Relaxed structures from a DFT study of CHOH adsorbed on Mo(110) precovered with 5.3 Cl per nm²

They can include metastable forms and reference structures, such as a clean host or a free molecule. Learned potentials proposed many of the starting structures, and made any amorphous part.

A slab (CCl6H2Mo64O), relaxed in rev-vdW-DF2 with the first 32 atoms held:
74
Lattice="10.9074 0 0 -3.6358 10.2836 0 0 0 22.5" pbc="T T F"
Mo 0 0 6
Mo 2.727 0 6
Mo 5.454 0 6
Mo 8.181 0 6
Mo -0.909 2.571 6
Mo 1.818 2.571 6
Mo 4.545 2.571 6
Mo 7.272 2.571 6
Mo -1.818 5.142 6
Mo 0.909 5.142 6
Mo 3.636 5.142 6
Mo 6.363 5.142 6
Mo -2.727 7.713 6
Mo 0 7.713 6
Mo 2.727 7.713 6
Mo 5.454 7.713 6
Mo 0.909 1.285 8.226
Mo 3.636 1.285 8.226
Mo 6.363 1.285 8.226
Mo 9.089 1.285 8.226
Mo 0 3.856 8.226
Mo 2.727 3.856 8.226
Mo 5.454 3.856 8.226
Mo 8.181 3.856 8.226
Mo -0.909 6.427 8.226
Mo 1.818 6.427 8.226
Mo 4.545 6.427 8.226
Mo 7.272 6.427 8.226
Mo -1.818 8.998 8.226
Mo 0.909 8.998 8.226
Mo 3.636 8.998 8.226
Mo 6.363 8.998 8.226
Mo 3.654 5.138 10.42
Mo 0.007 7.698 10.443
Mo -3.612 10.28 10.422
Mo 2.734 0.005 10.476
Mo 5.445 0.006 10.464
Mo 1.817 2.591 10.457
Mo 4.558 2.571 10.471
Mo 7.288 2.562 10.457
Mo 9.998 2.569 10.486
Mo 0.903 5.145 10.487
Mo 6.379 5.122 10.471
Mo 9.076 5.152 10.452
Mo 2.701 7.717 10.475
Mo 5.43 7.717 10.456
Mo 8.174 7.717 10.483
Mo 4.556 10.279 10.494
Mo 9.136 1.235 12.584
Mo 3.626 1.312 12.567
Mo -0.05 3.864 12.564
Mo 5.387 3.903 12.573
Mo 1.891 6.364 12.569
Mo 4.576 6.436 12.636
Mo 7.246 6.43 12.569
Mo -1.771 8.973 12.565
Mo 3.634 8.986 12.611
Mo 0.905 1.261 12.738
Mo 6.368 1.334 12.695
Mo 2.748 3.826 12.672
Mo 8.18 3.848 12.723
Mo -0.905 6.434 12.72
Mo 0.888 8.974 12.719
Mo 6.376 9.017 12.793
C 4.95 8.143 14.146
Cl 4.768 0.465 14.583
Cl 7.994 2.029 14.633
Cl 1.202 3.099 14.578
Cl 8.393 5.628 14.605
Cl 0.735 7.186 14.587
Cl -2.904 9.776 14.621
H 5.079 7.179 14.714
O 3.937 8.923 14.873
H 4.335 9.786 15.12

A slab (CCl6H2Mo64O), relaxed in rev-vdW-DF2 with the first 32 atoms held:
74
Lattice="10.9074 0 0 -3.6358 10.2836 0 0 0 22.5" pbc="T T F"
Mo 0 0 6
Mo 2.727 0 6
Mo 5.454 0 6
Mo 8.181 0 6
Mo -0.909 2.571 6
Mo 1.818 2.571 6
Mo 4.545 2.571 6
Mo 7.272 2.571 6
Mo -1.818 5.142 6
Mo 0.909 5.142 6
Mo 3.636 5.142 6
Mo 6.363 5.142 6
Mo -2.727 7.713 6
Mo 0 7.713 6
Mo 2.727 7.713 6
Mo 5.454 7.713 6
Mo 0.909 1.285 8.226
Mo 3.636 1.285 8.226
Mo 6.363 1.285 8.226
Mo 9.089 1.285 8.226
Mo 0 3.856 8.226
Mo 2.727 3.856 8.226
Mo 5.454 3.856 8.226
Mo 8.181 3.856 8.226
Mo -0.909 6.427 8.226
Mo 1.818 6.427 8.226
Mo 4.545 6.427 8.226
Mo 7.272 6.427 8.226
Mo -1.818 8.998 8.226
Mo 0.909 8.998 8.226
Mo 3.636 8.998 8.226
Mo 6.363 8.998 8.226
Mo 8.193 0.026 10.448
Mo 7.296 2.577 10.423
Mo 0.913 5.106 10.442
Mo 2.723 7.722 10.433
Mo 10.899 0.001 10.455
Mo -0.91 2.582 10.464
Mo 1.81 2.563 10.457
Mo 4.543 2.574 10.478
Mo 3.645 5.144 10.458
Mo 6.363 5.149 10.485
Mo 9.08 5.14 10.464
Mo -2.721 7.72 10.469
Mo 0 7.702 10.483
Mo 5.452 7.74 10.469
Mo -0.886 10.262 10.49
Mo 1.836 10.277 10.482
Mo 5.505 3.785 12.547
Mo 0.994 1.276 12.633
Mo 3.596 1.305 12.596
Mo 6.319 1.255 12.623
Mo 8.973 1.302 12.599
Mo -0.065 3.939 12.613
Mo -0.818 6.428 12.616
Mo 1.84 6.46 12.557
Mo 7.19 6.468 12.64
Mo -1.903 9.086 12.635
Mo 2.739 3.849 12.711
Mo 8.258 3.83 12.687
Mo 4.544 6.399 12.695
Mo 3.666 8.905 12.686
Mo 6.442 8.929 12.662
Mo 1.017 8.979 12.858
C 2.555 7.803 14.207
H 2.256 6.647 14.359
Cl 4.868 0.634 14.626
Cl 1.097 2.972 14.565
Cl 4.339 4.656 14.566
Cl -0.743 8.092 14.561
Cl 5.202 9.933 14.564
Cl 7.783 5.195 14.711
O 2.656 8.064 15.565
H 3 8.971 15.681

A slab (CCl6H2Mo64O), relaxed in rev-vdW-DF2 with the first 32 atoms held:
74
Lattice="10.9074 0 0 -3.6358 10.2836 0 0 0 22.5" pbc="T T F"
Mo 0 0 6
Mo 2.727 0 6
Mo 5.454 0 6
Mo 8.181 0 6
Mo -0.909 2.571 6
Mo 1.818 2.571 6
Mo 4.545 2.571 6
Mo 7.272 2.571 6
Mo -1.818 5.142 6
Mo 0.909 5.142 6
Mo 3.636 5.142 6
Mo 6.363 5.142 6
Mo -2.727 7.713 6
Mo 0 7.713 6
Mo 2.727 7.713 6
Mo 5.454 7.713 6
Mo 0.909 1.285 8.226
Mo 3.636 1.285 8.226
Mo 6.363 1.285 8.226
Mo 9.089 1.285 8.226
Mo 0 3.856 8.226
Mo 2.727 3.856 8.226
Mo 5.454 3.856 8.226
Mo 8.181 3.856 8.226
Mo -0.909 6.427 8.226
Mo 1.818 6.427 8.226
Mo 4.545 6.427 8.226
Mo 7.272 6.427 8.226
Mo -1.818 8.998 8.226
Mo 0.909 8.998 8.226
Mo 3.636 8.998 8.226
Mo 6.363 8.998 8.226
Mo 5.441 0.015 10.409
Mo 1.806 2.596 10.439
Mo 9.073 5.144 10.443
Mo 5.444 7.723 10.445
Mo 2.709 0.014 10.491
Mo 8.177 0 10.481
Mo -0.904 2.571 10.482
Mo 4.533 2.572 10.473
Mo 7.274 2.558 10.451
Mo 0.911 5.147 10.478
Mo 3.66 5.136 10.457
Mo 6.362 5.137 10.48
Mo -2.719 7.704 10.474
Mo 0.005 7.718 10.46
Mo 2.735 7.709 10.485
Mo -3.615 10.264 10.452
Mo 3.692 1.226 12.567
Mo 9.153 1.271 12.559
Mo 5.463 3.825 12.567
Mo -0.041 3.892 12.579
Mo 1.853 6.385 12.563
Mo 7.232 6.443 12.566
Mo -1.88 9.002 12.636
Mo 0.89 9.01 12.641
Mo 3.554 9.063 12.568
Mo 6.352 1.32 12.669
Mo 2.698 3.846 12.73
Mo 8.187 3.856 12.73
Mo -0.916 6.409 12.716
Mo 4.562 6.45 12.732
Mo 6.369 8.973 12.701
Mo 0.93 1.3 12.795
C -2.994 10 14.225
Cl 7.887 2.025 14.582
Cl 1.092 3.088 14.623
Cl 4.336 4.654 14.595
Cl 8.386 5.633 14.595
Cl 0.69 7.328 14.557
Cl 4.728 8.255 14.595
O -1.9 9.244 14.881
H 7.053 9.979 14.917
H -1.156 9.87 15.028

A slab (CCl6H2Mo64O), relaxed in rev-vdW-DF2 with the first 32 atoms held:
74
Lattice="10.9074 0 0 -3.6358 10.2836 0 0 0 22.5" pbc="T T F"
Mo 0 0 6
Mo 2.727 0 6
Mo 5.454 0 6
Mo 8.181 0 6
Mo -0.909 2.571 6
Mo 1.818 2.571 6
Mo 4.545 2.571 6
Mo 7.272 2.571 6
Mo -1.818 5.142 6
Mo 0.909 5.142 6
Mo 3.636 5.142 6
Mo 6.363 5.142 6
Mo -2.727 7.713 6
Mo 0 7.713 6
Mo 2.727 7.713 6
Mo 5.454 7.713 6
Mo 0.909 1.285 8.226
Mo 3.636 1.285 8.226
Mo 6.363 1.285 8.226
Mo 9.089 1.285 8.226
Mo 0 3.856 8.226
Mo 2.727 3.856 8.226
Mo 5.454 3.856 8.226
Mo 8.181 3.856 8.226
Mo -0.909 6.427 8.226
Mo 1.818 6.427 8.226
Mo 4.545 6.427 8.226
Mo 7.272 6.427 8.226
Mo -1.818 8.998 8.226
Mo 0.909 8.998 8.226
Mo 3.636 8.998 8.226
Mo 6.363 8.998 8.226
Mo 2.747 0.002 10.445
Mo 8.206 0.016 10.415
Mo 4.54 2.559 10.444
Mo 0.907 5.133 10.411
Mo -0.901 2.568 10.476
Mo 1.814 2.568 10.459
Mo 7.282 2.56 10.48
Mo 6.356 5.136 10.47
Mo 9.079 5.142 10.469
Mo 3.631 5.159 10.476
Mo -2.711 7.706 10.466
Mo 0.02 7.704 10.484
Mo 2.736 7.712 10.469
Mo 5.462 7.699 10.5
Mo 1.84 10.27 10.489
Mo 7.266 10.277 10.458
Mo 0.94 1.282 12.59
Mo 6.27 1.368 12.635
Mo 2.685 3.831 12.596
Mo 5.508 3.825 12.626
Mo 0.006 3.882 12.587
Mo 8.17 3.877 12.603
Mo -0.909 6.424 12.627
Mo 4.494 6.436 12.641
Mo -1.756 8.939 12.632
Mo 6.338 9.036 12.613
Mo 3.714 1.222 12.653
Mo 9.143 1.175 12.7
Mo 1.87 6.324 12.716
Mo 7.358 6.378 12.722
Mo 3.736 8.972 12.695
Mo 0.799 9.056 12.691
C 2.813 7.686 14.162
Cl 9.453 2.99 14.523
Cl 7.463 0.43 14.566
Cl 2.424 2.151 14.557
Cl 5.71 5.447 14.579
Cl 7.641 8.259 14.569
Cl 0.293 5.798 14.715
O 1.629 8.495 14.656
H 3.345 7.346 15.069
H 1.025 7.881 15.143

A slab (CCl6H2Mo64O), relaxed in rev-vdW-DF2 with the first 32 atoms held:
74
Lattice="10.9074 0 0 -3.6358 10.2836 0 0 0 22.5" pbc="T T F"
Mo 0 0 6
Mo 2.727 0 6
Mo 5.454 0 6
Mo 8.181 0 6
Mo -0.909 2.571 6
Mo 1.818 2.571 6
Mo 4.545 2.571 6
Mo 7.272 2.571 6
Mo -1.818 5.142 6
Mo 0.909 5.142 6
Mo 3.636 5.142 6
Mo 6.363 5.142 6
Mo -2.727 7.713 6
Mo 0 7.713 6
Mo 2.727 7.713 6
Mo 5.454 7.713 6
Mo 0.909 1.285 8.226
Mo 3.636 1.285 8.226
Mo 6.363 1.285 8.226
Mo 9.089 1.285 8.226
Mo 0 3.856 8.226
Mo 2.727 3.856 8.226
Mo 5.454 3.856 8.226
Mo 8.181 3.856 8.226
Mo -0.909 6.427 8.226
Mo 1.818 6.427 8.226
Mo 4.545 6.427 8.226
Mo 7.272 6.427 8.226
Mo -1.818 8.998 8.226
Mo 0.909 8.998 8.226
Mo 3.636 8.998 8.226
Mo 6.363 8.998 8.226
Mo 4.552 2.558 10.443
Mo 0.933 5.137 10.424
Mo 4.562 10.279 10.419
Mo 2.716 0.015 10.451
Mo 5.449 0.002 10.486
Mo 1.81 2.577 10.482
Mo 7.245 2.576 10.474
Mo 9.975 2.576 10.453
Mo -1.807 5.138 10.496
Mo 3.641 5.146 10.477
Mo 6.353 5.146 10.463
Mo -2.709 7.704 10.458
Mo -0.003 7.713 10.487
Mo 2.724 7.732 10.458
Mo 5.467 7.712 10.472
Mo -3.616 10.263 10.471
Mo 6.431 1.226 12.572
Mo 0.878 1.289 12.567
Mo 9.114 1.288 12.63
Mo 2.771 3.83 12.565
Mo 8.178 3.841 12.607
Mo -0.859 6.374 12.584
Mo 4.536 6.454 12.566
Mo 0.858 9.008 12.566
Mo 6.292 9.043 12.573
Mo 3.638 1.291 12.71
Mo 5.434 3.834 12.713
Mo 1.811 6.4 12.737
Mo 7.28 6.475 12.701
Mo -1.819 8.987 12.737
Mo 3.657 8.968 12.674
Mo 0.002 3.871 12.802
C 9.484 2.993 14.158
Cl 2.033 0.498 14.604
Cl 5.306 2.053 14.619
Cl 1.627 4.631 14.617
Cl 5.679 5.612 14.587
Cl -2.015 7.206 14.594
Cl 2.111 8.237 14.578
H 9.673 2.061 14.753
O 8.511 3.832 14.871
H 7.846 3.255 15.31
